Relaxed surfaces of Nb4O9 (P4/m)

Miller indices refer to the conventional cell with roughly a = 11.8 Å, c = 6.1 Å. A slab's termination, or an adsorbate's site, needn't be the most stable one. Unless it was free, the lattice is the bulk crystal's, which may come from another functional.

A (100) slab (32 Nb and 72 O atoms), relaxed in r2SCAN:
104
Lattice="11.6898 0 0 0 12.195 0 0 0 26.4698" pbc="T T F"
O 11.615 7.553 7.111
O 11.615 10.739 7.111
O 1.216 3.049 8.353
Nb 0.229 7.584 8.769
Nb 0.229 10.709 8.769
O 1.563 0.066 8.949
O 8.178 1.56 8.886
O 8.178 4.537 8.886
O 1.563 6.031 8.949
O 8.303 7.663 8.887
O 1.506 9.146 8.945
O 8.303 10.629 8.887
O 10.665 0.076 9.383
Nb 0.313 1.713 9.442
O 10.505 3.049 9.434
Nb 0.313 4.385 9.442
O 10.665 6.022 9.383
O 10.703 9.146 9.397
Nb 8.679 0.006 9.828
Nb 8.679 6.092 9.828
Nb 8.517 3.049 10.101
Nb 8.735 9.146 10.124
O 3.751 1.569 10.176
O 3.751 4.529 10.176
O 3.74 7.712 10.184
O 3.74 10.581 10.184
Nb 2.798 6.215 10.565
Nb 2.798 12.078 10.565
O 7.127 0.022 11.032
O 1.331 1.687 11.033
Nb 2.924 3.049 10.963
O 1.331 4.411 11.033
O 7.127 6.076 11.032
Nb 2.44 9.146 10.956
O 1.388 7.558 11.124
O 1.388 10.735 11.124
O 7.213 9.146 11.224
O 9.219 1.512 11.275
O 7.099 3.049 11.314
O 9.219 4.586 11.275
O 9.268 7.562 11.28
O 9.268 10.73 11.28
O 3.335 0.07 12.456
O 3.335 6.027 12.456
Nb 7.644 1.338 12.628
Nb 7.644 4.76 12.628
Nb 7.603 7.406 12.558
Nb 7.603 10.887 12.558
O 3.489 3.049 12.718
O 3.295 9.146 12.669
O 5.827 7.486 13.195
O 5.827 10.806 13.195
O 5.863 1.389 13.275
O 5.863 4.709 13.275
O 8.395 3.049 13.801
Nb 4.046 7.435 13.841
O 8.201 9.146 13.751
Nb 4.046 10.857 13.841
Nb 4.087 1.308 13.911
Nb 4.087 4.789 13.911
O 8.355 6.168 14.013
O 8.355 12.125 14.013
O 2.422 1.465 15.189
O 4.477 3.049 15.246
O 2.422 4.633 15.189
O 2.471 7.609 15.195
O 4.59 9.146 15.155
O 2.471 10.683 15.195
O 10.301 1.46 15.346
O 10.301 4.637 15.346
O 4.562 6.119 15.438
O 10.359 7.784 15.437
O 10.359 10.508 15.437
O 4.562 12.173 15.438
Nb 9.25 3.049 15.514
Nb 8.766 9.146 15.507
Nb 8.892 0.117 15.905
Nb 8.892 5.98 15.905
O 7.95 1.614 16.286
Nb 2.954 3.049 16.346
O 7.95 4.483 16.286
O 7.939 7.666 16.293
O 7.939 10.626 16.293
Nb 3.172 9.146 16.369
Nb 3.011 6.103 16.642
Nb 3.011 12.189 16.642
Nb 11.377 7.81 17.028
O 1.185 9.146 17.036
Nb 11.377 10.482 17.028
O 0.987 3.049 17.073
O 1.025 6.173 17.086
O 1.025 12.119 17.086
O 10.183 3.049 17.525
O 10.127 6.164 17.521
O 10.127 12.129 17.521
O 3.387 1.566 17.583
O 3.387 4.532 17.583
O 3.512 7.658 17.583
O 3.512 10.635 17.583
Nb 11.461 1.486 17.701
Nb 11.461 4.611 17.701
O 10.474 9.146 18.117
O 0.075 1.456 19.359
O 0.075 4.642 19.359

A (110) slab (32 Nb and 72 O atoms), relaxed in r2SCAN with the first 64 atoms held:
104
Lattice="6.0975 0 0 0 16.5318 0 0 0 32.672" pbc="T T F"
O 0 14.814 11.738
Nb 3.049 8.102 11.982
O 3.049 14.785 12.009
Nb 0 0.198 12.074
O 1.502 4.133 12.203
O 4.596 4.133 12.203
O 1.502 12.399 12.203
O 4.596 12.399 12.203
Nb 0 8.068 12.332
Nb 3.049 0.164 12.424
O 3.049 10.013 12.397
O 0 9.983 12.668
Nb 1.39 14.045 13.147
Nb 4.707 14.045 13.147
O 1.597 7.586 13.199
O 4.501 7.586 13.199
O 0 1.795 13.293
O 3.049 1.887 13.441
O 1.445 16.049 13.522
O 4.653 16.049 13.522
Nb 1.39 3.189 13.849
Nb 4.707 3.189 13.849
O 3.049 13.637 14.449
O 0 13.488 14.541
O 3.049 4.327 14.589
O 0 4.598 14.618
O 1.597 11.403 15.656
O 4.501 11.403 15.656
O 1.445 2.814 15.853
O 4.653 2.814 15.853
Nb 0 12.27 16.138
Nb 3.049 12.62 16.172
Nb 3.049 3.912 16.5
Nb 0 4.262 16.534
O 1.445 13.718 16.819
O 4.653 13.718 16.819
O 1.597 5.129 17.016
O 4.501 5.129 17.016
O 0 3.043 18.131
O 0 11.934 18.054
O 3.049 12.205 18.083
O 3.049 2.895 18.223
Nb 1.39 13.343 18.823
Nb 4.707 13.343 18.823
O 1.445 0.483 19.15
O 4.653 0.483 19.15
O 3.049 14.645 19.231
O 0 14.737 19.379
Nb 1.39 2.487 19.525
Nb 4.707 2.487 19.525
O 1.597 8.946 19.473
O 4.501 8.946 19.473
O 0 6.548 20.004
Nb 3.049 16.367 20.248
O 3.049 6.519 20.275
Nb 0 8.464 20.34
O 1.502 4.133 20.469
O 4.596 4.133 20.469
O 1.502 12.399 20.469
O 4.596 12.399 20.469
Nb 0 16.334 20.598
O 3.049 1.747 20.662
Nb 3.049 8.43 20.69
O 0 1.718 20.934
O 1.52 3.302 7.227
O 4.578 3.302 7.227
Nb 3.049 4.053 8.074
Nb 0 4.205 8.134
O 1.601 5.466 8.486
O 4.496 5.466 8.486
O 0 3.46 9.853
O 3.049 3.691 9.86
O 0 11.105 10.146
O 3.049 11.162 10.129
Nb 1.313 5.076 10.543
Nb 4.784 5.076 10.543
O 1.467 8.789 10.894
O 4.631 8.789 10.894
O 3.049 6.408 11.026
O 0 6.505 11.123
O 1.6 0.658 11.197
O 4.498 0.658 11.197
Nb 1.53 10.783 11.226
Nb 4.568 10.783 11.226
Nb 1.53 5.749 21.446
Nb 4.568 5.749 21.446
O 0 10.026 21.549
O 1.6 15.873 21.475
O 4.498 15.873 21.475
O 3.049 10.124 21.646
O 1.467 7.743 21.778
O 4.631 7.743 21.778
Nb 1.313 11.456 22.129
Nb 4.784 11.456 22.129
O 0 5.427 22.525
O 3.049 5.37 22.543
O 3.049 12.84 22.812
O 0 13.072 22.819
O 1.601 11.066 24.186
O 4.496 11.066 24.186
Nb 0 12.326 24.538
Nb 3.049 12.478 24.598
O 1.52 13.23 25.445
O 4.578 13.23 25.445

A (101) slab (32 Nb and 72 O atoms), relaxed in r2SCAN with the first 42 atoms held:
104
Lattice="11.6898 0 0 0 13.1845 0 0 0 25.2577" pbc="T T F"
Nb 0.497 11.803 10.549
O 9.866 8.038 10.643
O 7.224 1.014 10.868
Nb 4.014 3.903 10.929
O 0.712 7.228 11.065
Nb 3.154 0.272 11.255
O 5.845 3.514 11.257
Nb 2.65 6.785 11.296
O 0 10.128 11.297
Nb 8.816 0.024 11.384
Nb 7.676 3.023 11.388
Nb 8.807 6.579 11.403
O 10.807 12.971 11.508
O 4.295 5.847 11.785
O 9.359 2.027 11.969
O 3.146 8.543 12.017
O 2.037 12.045 11.991
Nb 11.193 8.556 12.243
O 1.648 1.422 12.285
O 8.309 4.862 12.299
O 7.582 7.69 12.461
O 4.107 0.769 12.796
O 3.381 3.598 12.958
O 10.041 7.038 12.973
Nb 0.497 13.089 13.014
O 8.544 13.101 13.241
O 2.331 6.433 13.289
O 9.653 9.599 13.267
O 7.395 2.613 13.472
O 0.883 8.673 13.75
Nb 2.882 1.88 13.854
Nb 4.014 5.437 13.87
Nb 2.874 8.436 13.873
Nb 9.04 1.674 13.962
O 5.845 4.945 14
Nb 8.536 8.188 14.003
O 0 11.517 13.96
O 10.977 1.232 14.193
Nb 7.676 4.557 14.329
O 4.466 7.446 14.39
O 1.824 0.422 14.615
Nb 11.193 9.841 14.708
O 7.431 5.01 7.215
O 9.751 10.902 7.318
O 4.45 11.4 7.405
O 2.653 3.745 7.5
O 1.587 11.269 7.515
O 7.823 0.15 7.626
O 3.475 0.916 7.652
O 9.787 6.584 7.922
Nb 11.636 10.556 7.967
Nb 3.257 12.341 8.189
O 5.865 2.279 8.498
Nb 3.938 2.695 8.493
O 0.769 5.942 8.461
Nb 9.017 12.225 8.49
Nb 8.413 5.354 8.575
O 11.607 8.77 8.556
Nb 2.573 5.162 8.793
Nb 7.561 1.729 8.956
O 4.52 4.691 9.04
O 10.987 12.117 8.952
Nb 11.116 6.963 9.218
O 9.345 0.78 9.485
O 8.343 3.529 9.451
O 3.101 6.955 9.479
O 1.715 12.994 9.7
O 7.566 6.4 9.902
O 4.157 12.502 9.999
O 10.096 5.577 10.239
O 8.463 11.673 10.239
O 3.451 2.007 10.318
O 2.141 4.858 10.659
O 9.549 3.602 14.599
O 8.239 6.453 14.94
O 1.594 2.882 15.019
O 3.226 9.971 15.018
O 7.533 9.142 15.258
O 4.123 2.06 15.356
O 9.975 8.65 15.558
O 8.589 1.504 15.779
O 3.347 4.931 15.807
O 2.344 7.68 15.773
Nb 0.574 1.497 16.04
O 7.169 3.769 16.218
Nb 4.128 6.731 16.302
O 0.702 9.527 16.306
Nb 9.117 3.298 16.464
Nb 3.277 3.106 16.683
O 0.083 12.874 16.702
O 10.921 2.517 16.797
Nb 7.752 5.765 16.765
O 5.824 6.181 16.76
Nb 2.673 9.419 16.767
Nb 8.433 9.303 17.069
O 1.902 1.876 17.335
Nb 0.053 11.088 17.291
O 8.215 7.544 17.606
O 3.867 8.31 17.632
O 10.102 10.376 17.743
O 9.037 4.715 17.758
O 7.24 10.244 17.853
O 1.938 10.742 17.94
O 4.258 3.45 18.042

A (101) slab (32 Nb and 72 O atoms), relaxed in r2SCAN with the first 38 atoms held:
104
Lattice="11.6898 0 0 0 13.1845 0 0 0 25.5144" pbc="T T F"
O 7.395 2.613 10.898
O 0.883 8.673 11.175
Nb 2.882 1.88 11.28
Nb 4.014 5.437 11.295
Nb 2.874 8.436 11.299
Nb 9.04 1.674 11.387
O 5.845 4.945 11.426
Nb 8.536 8.188 11.428
O 0 11.517 11.386
O 10.977 1.232 11.618
Nb 7.676 4.557 11.754
O 4.466 7.446 11.815
O 1.824 0.422 12.04
Nb 11.193 9.841 12.134
O 9.359 3.51 12.238
O 8.268 6.422 12.349
O 3.146 10.02 12.273
O 1.648 2.905 12.554
O 7.582 9.167 12.718
O 4.107 2.112 12.796
O 10.041 8.375 12.96
O 8.544 1.26 13.241
O 3.421 4.857 13.165
O 2.331 7.77 13.276
Nb 0.497 1.438 13.381
O 9.866 10.858 13.474
O 7.224 3.834 13.699
Nb 4.014 6.723 13.76
O 0.712 10.048 13.897
Nb 3.154 3.092 14.086
O 5.845 6.334 14.089
Nb 2.65 9.605 14.127
O 0 12.948 14.129
Nb 8.816 2.843 14.216
Nb 7.676 5.842 14.219
Nb 8.807 9.399 14.235
O 10.807 2.606 14.339
O 4.295 8.667 14.617
O 1.977 12.851 7.233
O 8.863 4.74 7.634
O 3.058 5.139 7.553
O 7.999 1.694 7.7
O 8.614 11.989 7.721
O 3.706 2.295 7.863
O 9.957 7.94 7.872
O 4.728 12.653 7.853
Nb 0.69 11.916 8.174
O 0.991 7.256 8.328
Nb 3.415 0.397 8.396
O 6.141 3.751 8.391
Nb 9.005 0.249 8.543
Nb 4.27 3.949 8.504
O 0.336 10.04 8.493
O 10.965 0.015 8.713
Nb 8.08 3.342 8.676
Nb 9.095 6.368 8.792
Nb 2.764 6.674 8.764
Nb 11.322 8.374 9.052
O 4.511 5.87 9.341
O 3.285 8.422 9.408
O 9.558 2.461 9.56
O 7.893 7.565 9.746
O 1.533 1.552 9.789
O 10.482 6.571 9.933
O 8.275 4.968 9.953
O 3.94 0.699 10.283
O 3.519 3.615 10.297
O 8.562 0.081 10.391
Nb 0.551 0.041 10.462
O 10.063 9.166 10.547
O 2.294 6.333 10.591
O 9.396 4.947 14.923
O 1.626 2.114 14.967
O 3.128 11.198 15.123
Nb 11.138 11.239 15.052
O 8.17 7.665 15.217
O 7.75 10.581 15.231
O 1.208 4.708 15.582
O 3.415 6.312 15.562
O 10.157 9.728 15.725
O 3.797 3.714 15.768
O 2.132 8.818 15.955
O 8.405 2.857 16.106
O 7.179 5.41 16.173
Nb 0.368 2.906 16.462
Nb 2.595 4.911 16.723
Nb 8.925 4.606 16.75
Nb 3.61 7.938 16.838
O 0.725 11.264 16.801
O 11.354 1.24 17.022
Nb 7.42 7.33 17.01
Nb 2.685 11.031 16.972
O 5.549 7.529 17.123
Nb 8.275 10.882 17.118
O 10.699 4.024 17.186
Nb 11 12.548 17.34
O 1.732 3.34 17.642
O 7.984 8.985 17.652
O 6.961 11.811 17.662
O 3.691 9.586 17.814
O 3.076 12.475 17.794
O 2.827 6.54 17.88
O 8.632 6.141 17.961
O 9.713 11.613 18.281

A (111) slab (48 Nb and 108 O atoms), relaxed in r2SCAN with the first 67 atoms held:
156
Lattice="13.1845 0 0 2.8199 12.8794 0 0 0 29.5006" pbc="T T F"
O 8.323 4.275 11.787
Nb 14.566 8.53 11.826
O 11.158 5.367 11.928
O 5.984 11.399 11.933
O 13.398 6.875 12.118
O 8.559 12.789 12.072
O 8.239 1.325 12.297
O 3.057 7.765 12.297
O 5.957 8.509 12.385
O 10.572 2.954 12.468
O 8.235 10.238 12.501
O 13.268 4.094 12.741
O 13.892 12.052 12.811
Nb 4.629 6.917 12.947
O 11.147 11.275 12.859
O 6.146 5.566 13.126
O 3.585 5.09 13.229
Nb 8.628 2.85 13.364
Nb 4.997 3.767 13.429
Nb 6.399 10.171 13.408
Nb 11.51 4.241 13.603
Nb 12.912 10.646 13.582
Nb 9.281 11.563 13.647
O 14.324 9.322 13.781
O 11.763 8.847 13.885
Nb 13.28 7.495 14.064
O 4.017 2.36 14.199
O 6.762 3.138 14.152
O 4.641 10.318 14.27
O 9.674 4.174 14.51
O 7.337 11.458 14.542
O 11.952 5.903 14.626
O 6.85 0.207 14.714
O 1.668 6.647 14.714
O 9.35 1.623 14.939
O 4.511 7.537 14.893
O 11.925 3.013 15.078
O 6.751 9.045 15.082
Nb 3.343 5.882 15.184
O 9.586 10.137 15.224
O 12.415 10.864 15.381
O 4.81 4.49 15.451
Nb 7.342 1.815 15.601
O 2.327 4.115 15.844
Nb 4.748 9.292 15.841
Nb 11.304 9.308 15.828
Nb 3.785 2.835 16.09
Nb 10.341 2.851 16.077
O 12.762 8.028 16.074
Nb 7.747 10.328 16.316
O 2.674 1.279 16.536
O 10.279 7.653 16.466
O 5.503 2.006 16.694
Nb 11.746 6.26 16.733
O 8.338 3.098 16.835
O 3.164 9.13 16.84
O 10.578 4.606 17.024
O 5.739 10.52 16.978
O 13.421 5.496 17.204
O 8.239 11.935 17.204
O 3.137 6.24 17.292
O 7.752 0.685 17.375
O 5.415 7.969 17.408
O 10.448 1.825 17.648
O 11.072 9.783 17.718
O 8.327 9.005 17.765
Nb 1.809 4.648 17.854
O 7.71 0.739 7.278
O 12.983 5.824 7.479
O 9.068 10.973 7.546
O 0.265 1.095 7.599
O 2.66 6.38 7.62
O 9.971 6.503 7.633
O 7.853 8.168 7.556
O 10.679 0.239 7.814
O 3.354 11.116 8.243
Nb 15.364 12.718 8.316
Nb 9.29 12.657 8.418
Nb 9.049 0.788 8.612
Nb 11.385 5.786 8.551
Nb 14.451 6.475 8.593
Nb 8.5 9.48 8.671
Nb 8.268 6.701 8.977
O 7.03 5.194 9.212
O 14.231 10.777 9.183
O 7.424 12.784 9.381
O 4.507 8.772 9.52
Nb 2.899 9.732 9.461
O 9.479 2.464 9.634
O 14.84 8.166 9.617
O 9.532 8.305 9.562
O 9.649 5.387 9.736
O 7.258 0.944 9.793
O 11.863 4.17 9.79
O 12.259 6.815 9.767
O 7.053 9.962 9.918
O 1.325 5.211 10.019
O 9.442 11.296 10.104
O 12.358 0.157 10.193
O 12.31 12.484 10.31
Nb 6.191 8.153 10.383
Nb 9.992 3.835 10.748
O 5.129 6.423 10.837
Nb 13.956 11.662 10.831
Nb 7.516 11.723 10.882
O 7.661 6.89 10.967
Nb 6.572 5.133 11.079
Nb 12.983 5.188 11.205
O 2.608 10.344 11.188
Nb 10.502 12.617 11.44
O 13.162 9.917 11.549
O 5.512 3.585 11.598
Nb 5.958 0.584 18.044
O 3.354 3.29 18.013
O 0.741 2.785 18.147
Nb 2.215 1.48 18.356
Nb 3.501 7.843 18.359
Nb 10.079 8.388 18.432
Nb 6.424 9.301 18.515
Nb 8.798 2.047 18.606
O 8.8 6.497 18.694
O 11.422 7.011 18.729
O 1.148 0.08 19.043
O 4.045 0.696 19.035
Nb 10.589 5.157 18.992
O 14.875 7.974 19.094
O 6.726 2.179 19.325
O 4.466 6.437 19.547
O 4.557 9.345 19.508
O 12.054 4.224 19.641
O 9.227 3.591 19.667
O 9.147 12.522 19.671
O 6.981 10.747 19.838
O 1.594 5.16 19.976
O 8.774 0.807 20.077
Nb 13.765 3.389 20.075
O 2.188 2.298 20.184
O 6.678 7.957 20.235
O 9.494 8.49 20.283
Nb 8.336 6.981 20.428
Nb 7.173 12.439 20.58
Nb 1.577 6.984 20.706
Nb 4.606 7.824 20.731
Nb 7.069 1.19 20.928
O 9.895 5.731 20.874
Nb 0.876 0.302 20.966
O 13.095 1.92 21.268
O 13.286 7.277 21.512
O 2.749 11.885 21.547
O 5.569 12.722 21.483
O 7.528 5.754 21.73
Nb 8.77 4.28 21.758
O 3.078 7.508 21.84
O 5.59 0.351 21.877
O 7.618 2.664 21.916
O 9.655 4.158 23.201

A (121) slab (48 Nb and 108 O atoms), relaxed in r2SCAN with the first 56 atoms held:
156
Lattice="13.1845 0 0 5.6399 15.9235 0 0 0 26.6446" pbc="T T F"
O 10.02 4.704 11.134
O 7.77 5.983 11.317
O 6.33 12.372 11.359
O 17.264 13.651 11.542
O 7.446 3.424 11.694
Nb 8.662 14.952 11.67
O 4.857 5.107 11.976
Nb 15.909 9.075 11.958
O 4.052 10.762 12.002
O 2.112 4.353 12.171
Nb 9.605 6.327 12.159
O 4.242 7.734 12.205
O 4.945 2.147 12.345
O 14.865 7.249 12.253
O 14.337 10.081 12.315
O 11.195 12.361 12.352
Nb 5.663 14.113 12.442
Nb 12.219 14.132 12.45
O 13.33 15.75 12.395
Nb 3.092 5.929 12.471
Nb 12.661 10.954 12.527
O 13.677 12.839 12.61
Nb 6.723 5.076 12.815
O 11.493 9.29 12.76
O 10.501 15.107 12.769
O 2.613 0.65 13.01
O 11.363 6.452 13.024
O 7.667 14.111 13.24
O 9.253 7.914 13.405
O 8.667 5.452 13.635
O 5.557 15.573 13.62
Nb 4.557 1.026 13.83
O 6.418 6.919 13.876
O 5.426 12.735 13.885
O 16.427 9.187 14.035
Nb 4.258 11.072 14.117
Nb 8.188 0.173 14.174
O 3.589 6.276 14.25
Nb 4.7 7.894 14.195
Nb 11.256 7.913 14.203
O 6.334 3.955 14.3
O 5.725 9.665 14.292
O 15.767 11.944 14.329
O 12.678 14.292 14.44
O 15.239 14.777 14.392
O 9.167 1.749 14.473
Nb 7.314 15.699 14.486
O 12.868 11.264 14.642
O 6.422 0.995 14.668
Nb 14.195 12.951 14.686
O 3.834 2.678 14.95
Nb 8.257 7.073 14.974
O 12.84 8.375 15.103
O 3.51 0.119 15.328
O 10.59 9.654 15.286
O 1.26 1.398 15.51
O 4.521 10.315 7.127
O 12.962 4.023 7.168
O 12.941 1.131 7.449
O 14.649 10.461 7.382
O 2.597 1.895 7.603
O 5.437 0.886 7.774
O 7.841 10.855 7.832
Nb 13.902 2.482 7.861
O 11.542 6.399 7.941
O 8.897 8.418 7.874
O 14.394 7.161 8.067
Nb 5.989 10.949 8.149
Nb 13.353 5.656 8.193
O 1.929 4.526 8.341
Nb 16.083 10.288 8.282
O 8.055 14.722 8.281
O 10.508 11.96 8.375
Nb 9.626 10.252 8.512
Nb 6.684 2.055 8.699
Nb 9.989 7.147 8.686
O 11.118 9.087 8.657
Nb 3.916 1.398 8.819
O 8.868 5.669 8.821
O 5.793 12.698 8.787
O 8.651 2.77 9.014
O 16.437 11.844 9.272
O 6.428 3.96 9.374
Nb 7.491 13.725 9.552
O 5.554 10.229 9.722
O 13.961 2.672 9.788
O 15.891 9.054 9.781
O 3.646 3.067 10.012
O 13.477 5.503 10.05
Nb 8.466 4.221 10.127
Nb 2.021 4.094 10.183
Nb 14.741 7.431 10.162
Nb 10.954 12.482 10.193
O 3.587 0.261 10.326
O 6.385 1.381 10.27
O 9.675 10.478 10.339
O 2.904 5.978 10.352
O 12.323 11.127 10.4
O 11.953 14.001 10.45
O 13.066 8.285 10.496
O 10.151 7.558 10.594
O 9.176 13.258 10.617
Nb 11.54 9.272 10.743
Nb 4.624 11.979 10.694
O 6.648 14.966 10.919
Nb 5.516 3.404 11.105
Nb 5.764 2.698 15.54
O 10.271 7.06 15.726
Nb 5.379 12.753 15.901
O 7.744 8.767 16.027
Nb 12.296 10.046 15.951
O 17.038 13.741 16.149
O 6.769 14.468 16.051
O 4.967 8.025 16.195
O 4.597 10.899 16.244
O 8.375 0.124 16.293
O 7.693 5.841 16.318
O 7.244 11.547 16.305
O 4.894 4.721 16.374
Nb 2.813 1.881 16.517
Nb 9.258 2.008 16.462
Nb 5.966 9.544 16.452
Nb 15.363 14.595 16.483
O 10.987 0.599 16.595
O 7.634 3.035 16.633
O 10.503 3.43 16.857
O 11.366 11.796 16.922
O 14.213 12.971 16.864
Nb 9.429 8.3 17.092
O 4.851 2.142 17.271
O 13.667 10.182 17.373
O 2.629 3.332 17.63
O 2.411 0.433 17.824
Nb 7.364 4.704 17.826
Nb 4.596 4.047 17.946
O 11.126 9.327 17.858
O 5.801 12.939 17.988
Nb 6.931 14.878 17.958
Nb 7.293 11.773 18.132
O 9.351 1.576 18.303
O 6.412 10.066 18.27
O 8.865 7.303 18.363
Nb 14.021 11.738 18.363
Nb 11.112 0.446 18.451
Nb 10.93 11.077 18.496
O 15.71 14.865 18.578
O 18.562 15.627 18.703
Nb 10.563 3.62 18.784
O 9.078 11.17 18.813
O 8.022 13.607 18.771
O 5.842 5.216 18.87
O 8.682 4.207 19.041
O 11.523 4.971 19.195
O 15.455 11.565 19.262
O 11.503 2.079 19.477
O 12.399 11.711 19.518

A (111) slab (48 Nb and 108 O atoms), relaxed in r2SCAN with the first 64 atoms held:
156
Lattice="13.1845 0 0 2.8199 12.8794 0 0 0 29.3213" pbc="T T F"
O 8.323 4.275 11.787
Nb 14.566 8.53 11.826
O 11.158 5.367 11.928
O 5.984 11.399 11.933
O 13.398 6.875 12.118
O 8.559 12.789 12.072
O 8.239 1.325 12.297
O 3.057 7.765 12.297
O 5.957 8.509 12.385
O 10.572 2.954 12.468
O 8.235 10.238 12.501
O 13.268 4.094 12.741
O 13.892 12.052 12.811
Nb 4.629 6.917 12.947
O 11.147 11.275 12.859
O 6.146 5.566 13.126
O 3.585 5.09 13.229
Nb 8.628 2.85 13.364
Nb 4.997 3.767 13.429
Nb 6.399 10.171 13.408
Nb 11.51 4.241 13.603
Nb 12.912 10.646 13.582
Nb 9.281 11.563 13.647
O 14.324 9.322 13.781
O 11.763 8.847 13.885
Nb 13.28 7.495 14.064
O 4.017 2.36 14.199
O 6.762 3.138 14.152
O 4.641 10.318 14.27
O 9.674 4.174 14.51
O 7.337 11.458 14.542
O 11.952 5.903 14.626
O 6.85 0.207 14.714
O 1.668 6.647 14.714
O 9.35 1.623 14.939
O 4.511 7.537 14.893
O 11.925 3.013 15.078
O 6.751 9.045 15.082
Nb 3.343 5.882 15.184
O 9.586 10.137 15.224
O 12.415 10.864 15.381
O 4.81 4.49 15.451
Nb 7.342 1.815 15.601
O 2.327 4.115 15.844
Nb 4.748 9.292 15.841
Nb 11.304 9.308 15.828
Nb 3.785 2.835 16.09
Nb 10.341 2.851 16.077
O 12.762 8.028 16.074
Nb 7.747 10.328 16.316
O 2.674 1.279 16.536
O 10.279 7.653 16.466
O 5.503 2.006 16.694
Nb 11.746 6.26 16.733
O 8.338 3.098 16.835
O 3.164 9.13 16.84
O 10.578 4.606 17.024
O 5.739 10.52 16.978
O 13.421 5.496 17.204
O 8.239 11.935 17.204
O 3.137 6.24 17.292
O 7.752 0.685 17.375
O 5.415 7.969 17.408
O 10.448 1.825 17.648
O 6.773 9.381 6.634
O 7.764 0.602 7.333
O 11.166 3.343 7.26
O 13.124 5.68 7.352
O 0.342 1.011 7.597
O 8.951 10.869 7.615
O 10.68 0.279 7.792
O 2 7.999 7.757
O 3.067 10.942 7.863
O 8.993 7.83 8.031
Nb 7.82 9.365 7.97
Nb 11.622 4.66 8.241
Nb 15.339 12.659 8.206
Nb 9.37 12.532 8.473
Nb 9.105 0.806 8.682
Nb 14.052 6.617 8.693
O 6.579 7.584 8.743
O 9.843 5.3 8.923
Nb 2.364 9.508 8.891
O 14.018 10.69 9.028
Nb 8.286 6.403 9.124
O 7.019 4.958 9.312
O 7.494 12.692 9.408
O 4.201 8.894 9.617
O 9.54 2.47 9.737
O 12.402 6.433 9.65
O 7.288 0.932 9.798
O 7.033 9.855 9.829
O 14.312 8.177 9.937
O 12.197 3.809 9.99
O 1.489 5.368 9.975
O 15.248 12.844 10.107
O 9.556 11.306 10.203
Nb 5.772 8.289 10.281
O 12.374 12.48 10.33
Nb 10.143 3.945 10.648
O 5.231 6.494 10.881
O 7.921 6.807 10.88
O 2.357 10.192 10.932
Nb 14.047 11.536 10.873
Nb 7.58 11.611 10.884
Nb 6.66 5.05 11.2
Nb 13.098 5.159 11.167
Nb 10.533 12.591 11.423
O 5.511 3.57 11.597
O 13.059 9.917 11.616
O 11.044 9.77 17.744
Nb 1.849 4.661 17.831
O 8.294 9.021 17.8
O 3.398 3.335 17.997
Nb 5.94 0.587 18.117
O 0.786 2.804 18.14
Nb 3.64 7.833 18.326
Nb 2.325 1.484 18.416
Nb 10.059 8.367 18.479
Nb 8.747 2 18.614
Nb 6.469 9.505 18.639
O 8.895 6.505 18.74
O 11.475 7.016 18.696
O 4.109 0.747 19.034
Nb 10.554 5.188 18.975
O 1.796 8.032 19.108
O 1.251 0.133 19.185
O 6.754 2.15 19.258
O 4.585 9.378 19.541
O 9.12 3.68 19.567
O 4.524 6.412 19.589
O 11.994 4.204 19.661
O 9.234 12.49 19.692
O 7.01 10.898 19.752
O 1.547 5.193 19.913
Nb 13.738 3.421 20.034
O 8.791 0.857 20.078
O 2.238 2.394 20.177
O 6.699 8.012 20.233
O 9.571 8.441 20.313
Nb 8.286 6.979 20.518
Nb 1.574 7.028 20.664
Nb 4.625 7.832 20.737
Nb 7.383 12.573 20.802
Nb 7.02 1.163 21.017
O 9.966 5.656 21.005
Nb 1.067 0.463 21.105
O 13.226 2.072 21.378
Nb 8.558 4.416 21.424
O 13.27 7.371 21.432
O 2.945 0.118 21.632
O 3.072 7.535 21.812
O 3.005 12.051 21.795
O 7.532 2.796 21.858
O 7.627 5.945 22.048
O 5.888 0.073 22.138
